Relaxed structures: Pm-3m NdZn(110) on Fm-3m Cu(100)

2 cells of NdZn(110) on 6 of Cu(100), with [1-10] along [011]; the film is strained by +3.7% and −2.3% in the plane and −1.3% along its normal. The learned potential PET-MAD placed the film on the substrate, for up to three pairs of terminations. DFT then relaxed up to 6 Å on each side of the interface, with the rest of the substrate held and the rest of the film rigid, and the same atoms of each slab alone.

The interface (42 Cu, 10 Nd and 10 Zn atoms), relaxed in r2SCAN+rVV10:
62
Lattice="5.0479 0 0 0 7.5718 0 0 0 38.4" pbc="T T F"
Cu 0 2.523 7.397
Cu 2.524 2.523 7.397
Cu 0 5.047 7.397
Cu 2.524 5.047 7.397
Cu 0 7.57 7.397
Cu 2.524 7.57 7.397
Cu 1.261 1.261 9.115
Cu 3.785 1.261 9.115
Cu 1.261 3.784 9.115
Cu 3.785 3.784 9.115
Cu 1.261 6.308 9.115
Cu 3.785 6.308 9.115
Cu 0.001 0.001 10.893
Cu 2.525 0.001 10.893
Cu 0.001 2.525 10.893
Cu 2.525 2.525 10.893
Cu 0.001 5.049 10.893
Cu 2.525 5.049 10.893
Cu 1.262 1.262 12.647
Cu 3.786 1.262 12.647
Cu 1.262 3.786 12.647
Cu 3.786 3.786 12.647
Cu 1.262 6.31 12.647
Cu 3.786 6.31 12.647
Cu 0.007 0.001 14.422
Cu 2.518 0.001 14.422
Cu 0.003 2.529 14.435
Cu 2.521 2.529 14.436
Cu 0.004 5.036 14.436
Cu 2.52 5.036 14.436
Cu 1.262 1.253 16.224
Cu 3.786 1.265 16.172
Cu 1.262 3.773 16.236
Cu 3.786 3.775 16.241
Cu 1.262 6.315 16.212
Cu 3.786 6.304 16.156
Cu 0.004 2.495 18.015
Cu 2.52 2.495 18.014
Cu 0.004 5.061 17.975
Cu 2.521 5.062 17.974
Cu 2.567 7.563 17.963
Cu 5.006 7.562 17.963
Zn 3.787 5.975 19.896
Zn 3.787 1.629 19.985
Nd 1.264 3.858 20.361
Nd 1.263 0.053 20.496
Nd 3.784 3.321 22.804
Nd 3.783 7.116 22.85
Zn 1.261 1.679 23.103
Zn 1.26 5.409 23.076
Zn 3.789 1.718 25.475
Nd 1.265 3.611 25.475
Zn 3.789 5.503 25.475
Nd 1.265 7.396 25.475
Nd 3.788 3.602 28.022
Nd 3.788 7.388 28.022
Zn 1.267 1.72 28.403
Zn 1.267 5.506 28.403
Zn 3.792 1.722 30.514
Zn 3.792 5.508 30.514
Nd 1.267 3.617 30.895
Nd 1.267 7.403 30.895

The strained slab of Pm-3m NdZn(110) alone (10 Nd and 10 Zn atoms), relaxed in r2SCAN+rVV10:
20
Lattice="5.0479 0 0 0 7.5718 0 0 0 24" pbc="T T F"
Nd 1.271 3.575 6.917
Nd 1.271 7.361 6.917
Zn 3.795 1.681 6.98
Zn 3.795 5.467 6.979
Zn 1.268 1.681 9.352
Nd 3.792 3.571 9.429
Zn 1.268 5.466 9.352
Nd 3.792 7.357 9.43
Zn 3.792 1.682 11.975
Nd 1.268 3.575 11.975
Zn 3.792 5.468 11.975
Nd 1.268 7.361 11.975
Nd 3.792 3.567 14.521
Nd 3.792 7.352 14.521
Zn 1.271 1.684 14.902
Zn 1.271 5.47 14.902
Zn 3.795 1.687 17.013
Zn 3.795 5.473 17.013
Nd 1.271 3.581 17.394
Nd 1.271 7.367 17.394
